Relaxed crystal structures

AgGaOS (P21/c), relaxed in r2SCAN:
{"group": "P2_1/c", "cell": {"a": 9.218, "b": 5.508, "c": 5.834, "beta": 98.09}, "sites": [["Ag", "4e", 0.0398, 0.2183, 0.3365], ["Ga", "4e", 0.3992, 0.0887, 0.3128], ["O", "4e", 0.4578, 0.1626, 0.6294], ["S", "4e", 0.1906, 0.5384, 0.6181]]}
